Relaxed structures: SrBi2O6

Films of SrBi2O6 with (10-11) faces were cut to different thicknesses. Each has the bulk's composition, and bare surfaces. Indices refer to the conventional cell of the ordered crystal (P63/mcm). The in-plane lattice was held at the bulk's, and all atoms relaxed.

SrBi2O6 (P63/mcm), relaxed in PBEsol:
{"group": "P6_3/mcm", "cell": {"a": 5.547, "c": 10.892}, "sites": [["Bi", "4d", "1/3", "2/3", 0], ["O", "12k", 0, 0.3686, 0.1082], ["Sr", "2a", 0, 0, 0.25]]}

The (10-11) surface of SrBi2O6 (P63/mcm), 6.6 Å film, relaxed in PBEsol:
27
Lattice="5.5471 0 0 -2.7735 11.904 0 0 0 19.389" pbc="T T F"
O -1.514 7.282 6.606
O 0.752 10.57 6.797
O 4.464 1.63 7.241
O 1.311 4.956 7.509
Bi -0.09 6.312 7.522
Bi 2.909 0.289 7.733
Sr 2.771 9.267 7.669
O -1.773 11.434 8.221
O 1.862 2.114 8.283
O 0.914 7.859 8.506
Bi 0.052 1.293 8.943
O -0.875 5.903 9.418
O 3.93 0.06 9.537
Sr 2.539 4.43 9.695
O -1.617 8.799 9.852
O 4.672 2.957 9.971
Bi 0.052 7.567 10.446
O 0.914 1.001 10.883
O 1.862 6.746 11.106
O 1.001 9.33 11.168
Bi 2.909 8.571 11.657
Sr -0.002 11.497 11.721
Bi -0.09 2.547 11.867
O 1.311 3.904 11.88
O -1.083 7.23 12.148
O -2.021 10.194 12.592
O 4.033 1.578 12.783

The (10-11) surface of SrBi2O6 (P63/mcm), 8.8 Å film, relaxed in PBEsol:
36
Lattice="5.5471 0 0 -2.7735 11.904 0 0 0 21.5867" pbc="T T F"
O 0.707 5.466 6.183
O 3.603 7.965 6.466
O 0.695 11.147 6.734
Bi -0.484 6.763 6.93
O 4.344 2.155 7.684
Sr 2.501 9.686 7.728
Bi 2.813 0.705 7.864
O 0.688 8.091 8.128
O -1.846 11.752 8.293
O 1.757 2.41 8.645
O -0.972 6.031 8.883
Bi -0.031 1.468 9.258
O 3.803 0.201 9.635
Sr 2.854 4.424 9.812
O -1.712 8.881 9.858
Bi -0.021 7.573 10.024
O -0.712 3.076 10.462
O 1.725 6.561 10.666
O 1.049 9.22 10.921
O 0.712 0.801 11.125
Bi 2.794 8.209 11.562
O -1.061 6.901 11.728
Sr -0.081 11.357 11.775
O 1.744 3.676 11.952
Bi 0.031 2.409 12.329
O -1.801 9.75 12.704
O 3.79 1.467 12.942
O -0.927 4.029 13.293
O 2.085 7.69 13.459
Bi 2.734 3.173 13.723
O 1.203 1.722 13.902
Sr 0.273 6.096 13.859
Bi 3.257 9.019 14.657
O 2.079 4.634 14.853
O -0.83 7.817 15.121
O 2.067 10.315 15.404
